Relaxed surfaces of W2N3 (P63/mmc)

Miller indices refer to the conventional cell with roughly a = 2.9 Å, c = 16.0 Å. A slab's termination, or an adsorbate's site, needn't be the most stable one. Unless it was free, the lattice is the bulk crystal's, which may come from another functional.

A (0001) slab with O added as an adsorbate (42 N, 1 O and 28 W atoms), relaxed in r2SCAN with the first 35 atoms held:
71
Lattice="-1.4473 7.5201 0 -7.2363 2.5067 0 0 0 27.8225" pbc="T T F"
N -2.895 1.671 6.129
N -7.236 4.178 6.129
N -4.342 4.178 6.129
N -1.447 4.178 6.129
N -5.789 6.685 6.129
N -2.895 6.685 6.129
N -7.236 9.191 6.129
W -1.447 0.836 7.234
W -5.789 3.342 7.234
W -2.895 3.342 7.234
W -7.236 5.849 7.234
W -4.342 5.849 7.234
W -1.447 5.849 7.234
W -5.789 8.356 7.234
N -2.895 1.671 8.698
N -7.236 4.178 8.698
N -4.342 4.178 8.698
N -1.447 4.178 8.698
N -5.789 6.685 8.698
N -2.895 6.685 8.698
N -7.236 9.191 8.698
W -1.447 0.836 10.159
W -5.789 3.342 10.159
W -2.895 3.342 10.159
W -7.236 5.849 10.159
W -4.342 5.849 10.159
W -1.447 5.849 10.159
W -5.789 8.356 10.159
N -2.895 1.671 11.265
N -7.236 4.178 11.265
N -4.342 4.178 11.265
N -1.447 4.178 11.265
N -5.789 6.685 11.265
N -2.895 6.685 11.265
N -7.236 9.191 11.265
N -2.865 3.345 14.026
N -4.354 5.822 14.026
N -1.464 5.873 14.026
N -5.789 8.356 14.006
N -1.406 0.847 14.063
N -5.82 3.372 14.063
N -7.247 5.808 14.063
W -2.892 1.652 15.124
W -4.337 4.138 15.102
W -1.415 4.202 15.102
W -5.807 6.692 15.124
W -2.931 6.7 15.102
W -7.221 9.203 15.124
W -7.236 4.178 15.346
N -1.556 0.764 16.563
N -5.673 3.283 16.563
N -2.853 3.336 16.611
N -4.368 5.816 16.611
N -1.463 5.889 16.611
N -7.243 5.979 16.563
N -5.789 8.356 16.571
W -2.882 1.627 18.015
W -4.285 4.114 18.042
W -1.42 4.259 18.042
W -5.833 6.696 18.015
W -2.979 6.667 18.042
W -7.204 9.224 18.015
N -2.812 3.308 19.127
N -4.412 5.795 19.127
N -1.459 5.937 19.127
N -5.789 8.356 19.075
N -1.523 0.784 19.248
N -5.707 3.303 19.248
N -7.243 5.94 19.248
W -7.236 4.178 19.926
O -7.236 4.178 21.627

A (0001) slab (42 N and 28 W atoms), relaxed in r2SCAN with the first 35 atoms held:
70
Lattice="-1.4473 7.5201 0 -7.2363 2.5067 0 0 0 27.8225" pbc="T T F"
N -2.895 1.671 6.129
N -7.236 4.178 6.129
N -4.342 4.178 6.129
N -1.447 4.178 6.129
N -5.789 6.685 6.129
N -2.895 6.685 6.129
N -7.236 9.191 6.129
W -1.447 0.836 7.234
W -5.789 3.342 7.234
W -2.895 3.342 7.234
W -7.236 5.849 7.234
W -4.342 5.849 7.234
W -1.447 5.849 7.234
W -5.789 8.356 7.234
N -2.895 1.671 8.698
N -7.236 4.178 8.698
N -4.342 4.178 8.698
N -1.447 4.178 8.698
N -5.789 6.685 8.698
N -2.895 6.685 8.698
N -7.236 9.191 8.698
W -1.447 0.836 10.159
W -5.789 3.342 10.159
W -2.895 3.342 10.159
W -7.236 5.849 10.159
W -4.342 5.849 10.159
W -1.447 5.849 10.159
W -5.789 8.356 10.159
N -2.895 1.671 11.265
N -7.236 4.178 11.265
N -4.342 4.178 11.265
N -1.447 4.178 11.265
N -5.789 6.685 11.265
N -2.895 6.685 11.265
N -7.236 9.191 11.265
N -2.864 3.336 14.041
N -4.362 5.826 14.041
N -1.457 5.878 14.041
N -5.789 8.356 14.028
N -1.418 0.848 14.067
N -5.815 3.361 14.067
N -7.24 5.817 14.067
W -2.891 1.65 15.136
W -4.326 4.145 15.129
W -1.426 4.208 15.129
W -5.809 6.692 15.136
W -2.931 6.688 15.129
W -7.219 9.205 15.136
W -7.236 4.178 15.289
N -1.537 0.778 16.551
N -5.694 3.293 16.551
N -2.868 3.339 16.613
N -4.357 5.828 16.613
N -1.458 5.873 16.613
N -7.241 5.956 16.551
N -5.789 8.356 16.601
W -2.883 1.646 18.027
W -4.31 4.148 18.046
W -1.438 4.22 18.046
W -5.816 6.687 18.027
W -2.936 6.672 18.046
W -7.221 9.214 18.027
N -2.87 3.331 19.147
N -4.364 5.833 19.147
N -1.45 5.876 19.147
N -5.789 8.356 19.103
N -1.59 0.749 19.329
N -5.642 3.262 19.329
W -7.236 4.178 19.348
N -7.24 6.016 19.329

A (0001) slab (42 N and 28 W atoms), relaxed in HSE06+D4 with the first 35 atoms held:
70
Lattice="-1.4473 7.5201 0 -7.2363 2.5067 0 0 0 27.8225" pbc="T T F"
N -2.895 1.671 6.129
N -7.236 4.178 6.129
N -4.342 4.178 6.129
N -1.447 4.178 6.129
N -5.789 6.685 6.129
N -2.895 6.685 6.129
N -7.236 9.191 6.129
W -1.447 0.836 7.234
W -5.789 3.342 7.234
W -2.895 3.342 7.234
W -7.236 5.849 7.234
W -4.342 5.849 7.234
W -1.447 5.849 7.234
W -5.789 8.356 7.234
N -2.895 1.671 8.698
N -7.236 4.178 8.698
N -4.342 4.178 8.698
N -1.447 4.178 8.698
N -5.789 6.685 8.698
N -2.895 6.685 8.698
N -7.236 9.191 8.698
W -1.447 0.836 10.159
W -5.789 3.342 10.159
W -2.895 3.342 10.159
W -7.236 5.849 10.159
W -4.342 5.849 10.159
W -1.447 5.849 10.159
W -5.789 8.356 10.159
N -2.895 1.671 11.265
N -7.236 4.178 11.265
N -4.342 4.178 11.265
N -1.447 4.178 11.265
N -5.789 6.685 11.265
N -2.895 6.685 11.265
N -7.236 9.191 11.265
N -5.789 8.356 13.749
N -1.41 0.852 13.795
N -2.865 3.338 13.761
N -5.822 3.367 13.795
N -7.241 5.808 13.795
N -4.36 5.826 13.761
N -1.458 5.876 13.761
W -2.892 1.647 14.845
W -4.327 4.141 14.824
W -1.423 4.209 14.824
W -5.811 6.695 14.845
W -2.934 6.69 14.824
W -7.216 9.205 14.845
W -7.236 4.178 15.007
N -1.548 0.77 16.247
N -5.681 3.288 16.247
N -7.243 5.97 16.247
N -2.868 3.338 16.301
N -4.359 5.828 16.301
N -1.457 5.874 16.301
N -5.789 8.356 16.29
W -2.889 1.645 17.701
W -4.301 4.143 17.721
W -1.437 4.231 17.721
W -5.815 6.693 17.701
W -2.945 6.667 17.721
W -7.216 9.21 17.701
N -2.867 3.332 18.811
N -4.364 5.83 18.811
N -1.452 5.878 18.811
N -5.789 8.356 18.77
N -1.582 0.755 18.985
N -5.652 3.266 18.985
W -7.236 4.178 18.987
N -7.238 6.006 18.985
